Relaxed structures from a DFT study of the reaction Ge-H* + SiCl4 → Ge-SiCl3* + HCl (ligand exchange on a hydrogen-ended surface) on Ge(100)-(2×1), with one H on each dimer atom

They can include metastable forms and reference structures, such as a clean host or a free molecule. Learned potentials proposed many of the starting structures, and made any amorphous part.

A slab (Cl4Ge56H24Si), relaxed in r2SCAN+rVV10 with the first 32 atoms held:
85
Lattice="11.3135 0 0 0 11.3135 0 0 0 27.5" pbc="T T F"
H 3.677 0.849 6.007
H 9.331 0.846 6
H 4.808 1.98 6.007
H 10.467 1.982 6
H 0.846 3.674 6
H 6.505 3.677 6.007
H 1.982 4.811 6
H 7.637 4.808 6.007
H 3.674 6.503 6
H 9.334 6.505 6.007
H 4.811 7.639 6
H 10.465 7.637 6.007
H 0.849 9.334 6.007
H 6.503 9.331 6
H 1.98 10.465 6.007
H 7.639 10.467 6
Ge 2.828 0 6.937
Ge 8.485 0 6.937
Ge 0 2.828 6.937
Ge 5.657 2.828 6.937
Ge 2.828 5.657 6.937
Ge 8.485 5.657 6.937
Ge 0 8.485 6.937
Ge 5.657 8.485 6.937
Ge 1.414 1.414 8.352
Ge 7.071 1.414 8.352
Ge 4.243 4.243 8.352
Ge 9.899 4.243 8.352
Ge 1.414 7.071 8.352
Ge 7.071 7.071 8.352
Ge 4.243 9.899 8.352
Ge 9.899 9.899 8.352
Ge 11.291 0.021 9.759
Ge 8.507 2.803 9.756
Ge 2.807 2.851 9.758
Ge 0.022 5.637 9.758
Ge 5.634 5.678 9.758
Ge 2.848 8.463 9.757
Ge 8.464 8.508 9.759
Ge 5.682 11.291 9.756
Ge 4.248 1.415 11.08
Ge 7.07 4.237 11.08
Ge 9.902 7.075 11.086
Ge 1.411 9.897 11.085
Ge 9.897 1.412 11.255
Ge 1.414 4.245 11.252
Ge 4.24 7.072 11.251
Ge 7.074 9.902 11.255
Ge 5.659 2.826 12.45
Ge 8.487 5.65 12.434
Ge 2.835 11.311 12.434
Ge 11.308 8.492 12.458
Ge 8.485 0.001 12.724
Ge -0.001 2.829 12.707
Ge 2.826 5.659 12.714
Ge 5.655 8.487 12.706
Ge 1.502 1.332 13.981
Ge 6.988 1.497 14.017
Ge 4.323 4.162 14.001
Ge 9.817 4.325 13.998
Ge 7.152 6.984 13.979
Ge 1.33 7.156 14.008
Ge 9.98 9.823 14.028
Ge 4.161 9.982 13.999
Ge 5.115 0.532 15.265
Ge 3.353 2.298 15.253
Ge 7.952 3.371 15.262
Ge 6.186 5.134 15.253
Ge 10.779 6.186 15.263
Ge 9.005 7.938 15.25
Ge 2.301 9.02 15.262
Ge 0.549 10.796 15.259
H 5.467 0.15 16.713
H 2.965 2.672 16.694
H 8.332 3.016 16.71
H 5.813 5.521 16.695
H 11.146 5.81 16.709
H 8.573 8.263 16.687
H 2.68 8.648 16.707
H 0.224 11.219 16.697
Cl 8.577 0 17.494
Cl 10.707 9.085 18.741
Si 9.045 10.182 19.106
Cl 7.5 8.947 19.527
Cl 9.388 0.088 20.681

A slab (Cl4Ge56H24Si), relaxed in r2SCAN+rVV10 with the first 32 atoms held:
85
Lattice="11.3135 0 0 0 11.3135 0 0 0 27.5" pbc="T T F"
H 3.677 0.848 6.007
H 9.331 0.846 6
H 4.808 1.98 6.007
H 10.467 1.982 6
H 0.846 3.674 6
H 6.505 3.677 6.007
H 1.982 4.811 6
H 7.637 4.808 6.007
H 3.674 6.503 6
H 9.334 6.505 6.007
H 4.811 7.639 6
H 10.465 7.637 6.007
H 0.848 9.334 6.007
H 6.503 9.331 6
H 1.98 10.465 6.007
H 7.639 10.467 6
Ge 2.828 0 6.937
Ge 8.485 0 6.937
Ge 0 2.828 6.937
Ge 5.657 2.828 6.937
Ge 2.828 5.657 6.937
Ge 8.485 5.657 6.937
Ge 0 8.485 6.937
Ge 5.657 8.485 6.937
Ge 1.414 1.414 8.352
Ge 7.071 1.414 8.352
Ge 4.243 4.243 8.352
Ge 9.899 4.243 8.352
Ge 1.414 7.071 8.352
Ge 7.071 7.071 8.352
Ge 4.243 9.899 8.352
Ge 9.899 9.899 8.352
Ge 11.29 0.021 9.757
Ge 2.807 2.85 9.758
Ge 8.506 2.805 9.757
Ge 0.021 5.636 9.758
Ge 5.636 5.68 9.757
Ge 2.852 8.464 9.757
Ge 8.462 8.508 9.76
Ge 5.68 11.291 9.76
Ge 4.243 1.413 11.086
Ge 7.071 4.242 11.081
Ge 9.899 7.072 11.086
Ge 1.414 9.899 11.081
Ge 9.892 1.406 11.251
Ge 1.414 4.243 11.251
Ge 4.25 7.079 11.252
Ge 7.071 9.899 11.259
Ge 5.66 2.829 12.445
Ge 8.482 5.656 12.444
Ge 0.001 8.488 12.445
Ge 2.828 11.31 12.445
Ge 11.307 2.821 12.699
Ge 2.836 5.664 12.699
Ge 5.661 8.489 12.726
Ge 8.481 11.309 12.726
Ge 1.484 1.331 13.989
Ge 6.983 1.498 14.015
Ge 4.326 4.172 13.989
Ge 9.817 4.313 13.988
Ge 7.159 6.987 14.014
Ge 1.345 7.154 13.989
Ge 9.984 9.812 14.015
Ge 4.158 9.987 14.015
Ge 3.332 2.325 15.235
Ge 10.81 6.161 15.235
Ge 5.089 0.568 15.253
Ge 7.956 3.363 15.264
Ge 6.186 5.123 15.264
Ge 9.053 7.917 15.252
Ge 2.295 9.015 15.265
Ge 0.534 10.784 15.265
H 5.404 0.253 16.721
H 2.959 2.697 16.681
H 8.342 2.996 16.707
H 5.802 5.49 16.708
H 11.183 5.788 16.681
H 8.738 8.232 16.719
H 2.662 8.631 16.708
H 0.168 11.168 16.709
Cl 5.891 8.721 17.535
Cl 8.253 11.082 17.529
Si 7.076 9.9 18.681
Cl 8.248 8.731 19.841
Cl 5.912 11.069 19.85

A slab (Cl3Ge56H23Si), relaxed in r2SCAN+rVV10 with the first 32 atoms held:
83
Lattice="11.3135 0 0 0 11.3135 0 0 0 27.5" pbc="T T F"
H 3.677 0.849 6.007
H 9.331 0.846 6
H 4.808 1.98 6.007
H 10.467 1.982 6
H 0.846 3.674 6
H 6.505 3.677 6.007
H 1.982 4.811 6
H 7.637 4.808 6.007
H 3.674 6.503 6
H 9.334 6.505 6.007
H 4.811 7.639 6
H 10.465 7.637 6.007
H 0.849 9.334 6.007
H 6.503 9.331 6
H 1.98 10.465 6.007
H 7.639 10.467 6
Ge 2.828 0 6.937
Ge 8.485 0 6.937
Ge 0 2.828 6.937
Ge 5.657 2.828 6.937
Ge 2.828 5.657 6.937
Ge 8.485 5.657 6.937
Ge 0 8.485 6.937
Ge 5.657 8.485 6.937
Ge 1.414 1.414 8.352
Ge 7.071 1.414 8.352
Ge 4.243 4.243 8.352
Ge 9.899 4.243 8.352
Ge 1.414 7.071 8.352
Ge 7.071 7.071 8.352
Ge 4.243 9.899 8.352
Ge 9.899 9.899 8.352
Ge 11.291 0.023 9.76
Ge 2.807 2.849 9.759
Ge 8.507 2.806 9.755
Ge 0.023 5.634 9.757
Ge 5.633 5.679 9.76
Ge 2.851 8.463 9.755
Ge 8.463 8.507 9.758
Ge 5.68 11.291 9.757
Ge 4.245 1.412 11.083
Ge 7.069 4.237 11.081
Ge 9.9 7.07 11.082
Ge 1.419 9.901 11.081
Ge 9.897 1.419 11.255
Ge 1.414 4.243 11.254
Ge 4.238 7.073 11.255
Ge 7.071 9.899 11.254
Ge 5.659 2.823 12.446
Ge 8.487 5.651 12.439
Ge 0.007 8.483 12.439
Ge 2.834 11.311 12.446
Ge 8.479 0.007 12.713
Ge 0 2.832 12.716
Ge 2.825 5.657 12.716
Ge 5.65 8.491 12.713
Ge 1.498 1.331 13.996
Ge 6.984 1.493 14.014
Ge 4.326 4.159 13.996
Ge 9.811 4.327 14.01
Ge 7.139 6.977 13.983
Ge 1.331 7.159 14.01
Ge 9.994 9.831 13.983
Ge 4.164 9.986 14.014
Ge 9.006 7.965 15.224
Ge 5.117 0.54 15.275
Ge 3.354 2.302 15.255
Ge 7.952 3.356 15.267
Ge 6.186 5.117 15.263
Ge 10.777 6.194 15.274
Ge 2.302 9.019 15.267
Ge 0.54 10.784 15.263
H 5.474 0.183 16.723
H 2.97 2.686 16.694
H 8.332 2.984 16.71
H 5.802 5.48 16.703
H 11.133 5.839 16.727
H 2.674 8.639 16.71
H 0.177 11.168 16.703
Si 8.21 8.767 17.312
Cl 6.182 8.469 17.473
Cl 8.497 10.797 17.459
Cl 9.109 7.886 18.923

A slab (Cl3Ge56H23Si), relaxed in r2SCAN+rVV10 with the first 32 atoms held:
83
Lattice="11.3135 0 0 0 11.3135 0 0 0 27.5" pbc="T T F"
H 3.677 0.849 6.007
H 9.331 0.846 6
H 4.808 1.98 6.007
H 10.467 1.982 6
H 0.846 3.674 6
H 6.505 3.677 6.007
H 1.982 4.811 6
H 7.637 4.808 6.007
H 3.674 6.503 6
H 9.334 6.505 6.007
H 4.811 7.639 6
H 10.465 7.637 6.007
H 0.849 9.334 6.007
H 6.503 9.331 6
H 1.98 10.465 6.007
H 7.639 10.467 6
Ge 2.828 0 6.937
Ge 8.485 0 6.937
Ge 0 2.828 6.937
Ge 5.657 2.828 6.937
Ge 2.828 5.657 6.937
Ge 8.485 5.657 6.937
Ge 0 8.485 6.937
Ge 5.657 8.485 6.937
Ge 1.414 1.414 8.352
Ge 7.071 1.414 8.352
Ge 4.243 4.243 8.352
Ge 9.899 4.243 8.352
Ge 1.414 7.071 8.352
Ge 7.071 7.071 8.352
Ge 4.243 9.899 8.352
Ge 9.899 9.899 8.352
Ge 11.289 0.022 9.757
Ge 8.506 2.808 9.758
Ge 2.807 2.85 9.759
Ge 0.021 5.634 9.758
Ge 5.635 5.678 9.759
Ge 2.855 8.462 9.754
Ge 8.463 8.508 9.76
Ge 5.679 11.291 9.758
Ge 4.245 1.415 11.084
Ge 7.069 4.242 11.088
Ge 9.898 7.07 11.086
Ge 1.422 9.901 11.073
Ge 9.893 1.413 11.252
Ge 1.413 4.243 11.254
Ge 4.245 7.072 11.254
Ge 7.071 9.9 11.256
Ge 2.827 0.001 12.44
Ge 0.017 8.482 12.431
Ge 5.662 2.822 12.451
Ge 8.481 5.66 12.453
Ge 8.479 0.004 12.719
Ge 11.308 2.826 12.707
Ge 2.832 5.657 12.71
Ge 5.651 8.494 12.719
Ge 1.489 1.331 13.992
Ge 6.981 1.49 14.025
Ge 4.326 4.16 13.996
Ge 9.809 4.316 14.001
Ge 7.134 6.985 14.015
Ge 1.342 7.158 14
Ge 10.002 9.821 13.974
Ge 4.15 9.987 14.007
Ge 10.798 6.169 15.249
Ge 9.039 7.946 15.223
Ge 5.099 0.54 15.271
Ge 3.343 2.306 15.251
Ge 7.952 3.356 15.275
Ge 6.18 5.115 15.277
Ge 2.293 9.02 15.271
Ge 0.532 10.787 15.263
H 5.429 0.169 16.723
H 2.959 2.688 16.69
H 8.338 2.987 16.717
H 5.782 5.483 16.714
H 11.157 5.807 16.698
H 2.673 8.64 16.711
H 0.151 11.181 16.696
Si 8.706 8.749 17.42
Cl 8.249 10.753 17.372
Cl 7.207 7.797 18.437
Cl 10.439 8.558 18.499

A slab (Cl3Ge56H23Si), relaxed in r2SCAN+rVV10 with the first 32 atoms held:
83
Lattice="11.3135 0 0 0 11.3135 0 0 0 27.5" pbc="T T F"
H 3.677 0.849 6.007
H 9.331 0.846 6
H 4.808 1.98 6.007
H 10.467 1.982 6
H 0.846 3.674 6
H 6.505 3.677 6.007
H 1.982 4.811 6
H 7.637 4.808 6.007
H 3.674 6.503 6
H 9.334 6.505 6.007
H 4.811 7.639 6
H 10.465 7.637 6.007
H 0.849 9.334 6.007
H 6.503 9.331 6
H 1.98 10.465 6.007
H 7.639 10.467 6
Ge 2.828 0 6.937
Ge 8.485 0 6.937
Ge 0 2.828 6.937
Ge 5.657 2.828 6.937
Ge 2.828 5.657 6.937
Ge 8.485 5.657 6.937
Ge 0 8.485 6.937
Ge 5.657 8.485 6.937
Ge 1.414 1.414 8.352
Ge 7.071 1.414 8.352
Ge 4.243 4.243 8.352
Ge 9.899 4.243 8.352
Ge 1.414 7.071 8.352
Ge 7.071 7.071 8.352
Ge 4.243 9.899 8.352
Ge 9.899 9.899 8.352
Ge 11.29 0.021 9.756
Ge 8.506 2.806 9.757
Ge 2.807 2.851 9.758
Ge 0.019 5.637 9.759
Ge 5.636 5.679 9.757
Ge 2.853 8.462 9.756
Ge 8.463 8.507 9.761
Ge 5.68 11.29 9.757
Ge 4.245 1.412 11.081
Ge 7.069 4.242 11.083
Ge 9.897 7.072 11.092
Ge 1.418 9.9 11.077
Ge 9.894 1.408 11.251
Ge 1.412 4.246 11.251
Ge 4.249 7.075 11.253
Ge 7.07 9.899 11.259
Ge 5.661 2.822 12.444
Ge 0.011 8.486 12.444
Ge 2.83 11.312 12.44
Ge 8.479 5.656 12.451
Ge 8.478 0.001 12.723
Ge 11.308 2.823 12.7
Ge 2.834 5.661 12.704
Ge 5.653 8.493 12.725
Ge 1.491 1.333 13.984
Ge 6.981 1.496 14.019
Ge 4.325 4.162 13.986
Ge 9.809 4.308 13.994
Ge 7.137 6.979 14.019
Ge 1.348 7.16 14
Ge 9.998 9.827 14
Ge 4.152 9.988 14.013
Ge 3.341 2.312 15.242
Ge 10.808 6.156 15.233
Ge 9.049 7.929 15.229
Ge 5.1 0.55 15.266
Ge 7.95 3.359 15.276
Ge 6.173 5.112 15.275
Ge 2.292 9.024 15.278
Ge 0.537 10.799 15.268
H 5.435 0.199 16.721
H 2.957 2.696 16.681
H 8.339 2.983 16.715
H 5.756 5.478 16.705
H 11.159 5.795 16.685
H 2.674 8.642 16.717
H 0.156 11.219 16.694
Si 8.794 8.402 17.524
Cl 7.694 10.095 17.869
Cl 10.647 8.688 18.362
Cl 7.907 6.841 18.512

A slab (Cl3Ge56H23Si), relaxed in r2SCAN+rVV10 with the first 32 atoms held:
83
Lattice="11.3135 0 0 0 11.3135 0 0 0 27.5" pbc="T T F"
H 3.677 0.848 6.007
H 9.331 0.846 6
H 4.808 1.98 6.007
H 10.467 1.982 6
H 0.846 3.674 6
H 6.505 3.677 6.007
H 1.982 4.811 6
H 7.637 4.808 6.007
H 3.674 6.503 6
H 9.334 6.505 6.007
H 4.811 7.639 6
H 10.465 7.637 6.007
H 0.848 9.334 6.007
H 6.503 9.331 6
H 1.98 10.465 6.007
H 7.639 10.467 6
Ge 2.828 0 6.937
Ge 8.485 0 6.937
Ge 0 2.828 6.937
Ge 5.657 2.828 6.937
Ge 2.828 5.657 6.937
Ge 8.485 5.657 6.937
Ge 0 8.485 6.937
Ge 5.657 8.485 6.937
Ge 1.414 1.414 8.352
Ge 7.071 1.414 8.352
Ge 4.243 4.243 8.352
Ge 9.899 4.243 8.352
Ge 1.414 7.071 8.352
Ge 7.071 7.071 8.352
Ge 4.243 9.899 8.352
Ge 9.899 9.899 8.352
Ge 11.29 0.023 9.76
Ge 2.807 2.85 9.759
Ge 8.507 2.806 9.755
Ge 0.023 5.634 9.757
Ge 5.633 5.68 9.761
Ge 2.851 8.463 9.755
Ge 8.463 8.507 9.759
Ge 5.68 11.291 9.757
Ge 4.244 1.412 11.083
Ge 7.069 4.238 11.081
Ge 9.9 7.07 11.082
Ge 1.42 9.901 11.08
Ge 9.896 1.419 11.255
Ge 1.414 4.243 11.254
Ge 4.238 7.074 11.255
Ge 7.071 9.9 11.254
Ge 5.659 2.823 12.446
Ge 8.487 5.651 12.439
Ge 0.007 8.483 12.438
Ge 2.833 11.311 12.446
Ge 8.479 0.007 12.714
Ge -0.001 2.832 12.716
Ge 2.825 5.657 12.716
Ge 5.65 8.492 12.714
Ge 1.497 1.331 13.996
Ge 6.984 1.493 14.015
Ge 4.326 4.159 13.995
Ge 9.811 4.328 14.01
Ge 7.139 6.977 13.984
Ge 1.331 7.16 14.009
Ge 9.995 9.831 13.982
Ge 4.163 9.987 14.014
Ge 9.006 7.965 15.224
Ge 5.115 0.541 15.275
Ge 3.353 2.303 15.254
Ge 7.952 3.356 15.267
Ge 6.186 5.117 15.262
Ge 10.777 6.194 15.275
Ge 2.301 9.019 15.267
Ge 0.54 10.784 15.262
H 5.47 0.184 16.723
H 2.969 2.687 16.693
H 8.332 2.985 16.71
H 5.801 5.48 16.703
H 11.132 5.841 16.728
H 2.674 8.639 16.71
H 0.176 11.167 16.703
Si 8.211 8.78 17.307
Cl 8.486 10.814 17.43
Cl 6.186 8.469 17.475
Cl 9.121 7.924 18.926

A slab (Cl3Ge56H23Si), relaxed in r2SCAN+rVV10 with the first 32 atoms held:
83
Lattice="11.3135 0 0 0 11.3135 0 0 0 27.5" pbc="T T F"
H 3.677 0.848 6.007
H 9.331 0.846 6
H 4.808 1.98 6.007
H 10.467 1.982 6
H 0.846 3.674 6
H 6.505 3.677 6.007
H 1.982 4.811 6
H 7.637 4.808 6.007
H 3.674 6.503 6
H 9.334 6.505 6.007
H 4.811 7.639 6
H 10.465 7.637 6.007
H 0.848 9.334 6.007
H 6.503 9.331 6
H 1.98 10.465 6.007
H 7.639 10.467 6
Ge 2.828 0 6.937
Ge 8.485 0 6.937
Ge 0 2.828 6.937
Ge 5.657 2.828 6.937
Ge 2.828 5.657 6.937
Ge 8.485 5.657 6.937
Ge 0 8.485 6.937
Ge 5.657 8.485 6.937
Ge 1.414 1.414 8.352
Ge 7.071 1.414 8.352
Ge 4.243 4.243 8.352
Ge 9.899 4.243 8.352
Ge 1.414 7.071 8.352
Ge 7.071 7.071 8.352
Ge 4.243 9.899 8.352
Ge 9.899 9.899 8.352
Ge 11.292 0.022 9.759
Ge 8.508 2.802 9.754
Ge 2.807 2.85 9.759
Ge 0.023 5.636 9.758
Ge 5.634 5.681 9.758
Ge 2.848 8.464 9.758
Ge 8.463 8.507 9.759
Ge 5.679 11.291 9.758
Ge 4.243 1.412 11.084
Ge 7.069 4.235 11.073
Ge 9.901 7.072 11.085
Ge 1.415 9.901 11.087
Ge 9.898 1.414 11.254
Ge 1.414 4.244 11.254
Ge 4.242 7.077 11.254
Ge 7.07 9.899 11.256
Ge 5.656 2.829 12.441
Ge 8.49 5.641 12.43
Ge 2.836 11.309 12.45
Ge 11.311 8.489 12.452
Ge 8.477 0.006 12.717
Ge 0.001 2.827 12.711
Ge 2.828 5.662 12.711
Ge 5.652 8.491 12.719
Ge 1.498 1.332 13.994
Ge 6.983 1.503 14.005
Ge 4.327 4.166 13.994
Ge 9.813 4.319 14.001
Ge 7.148 6.967 13.972
Ge 1.337 7.162 14.005
Ge 9.985 9.836 14.011
Ge 4.166 9.989 14.024
Ge 9.016 7.937 15.224
Ge 5.118 0.555 15.272
Ge 3.352 2.312 15.252
Ge 7.953 3.359 15.266
Ge 6.189 5.12 15.262
Ge 10.793 6.179 15.258
Ge 2.3 9.02 15.275
Ge 0.541 10.792 15.273
H 5.489 0.224 16.723
H 2.969 2.693 16.692
H 8.333 2.98 16.707
H 5.808 5.498 16.7
H 11.149 5.821 16.709
H 2.669 8.636 16.717
H 0.178 11.19 16.711
Cl 6.13 8.649 17.286
Si 8.167 8.38 17.389
Cl 8.955 10.064 18.246
Cl 8.498 6.797 18.646
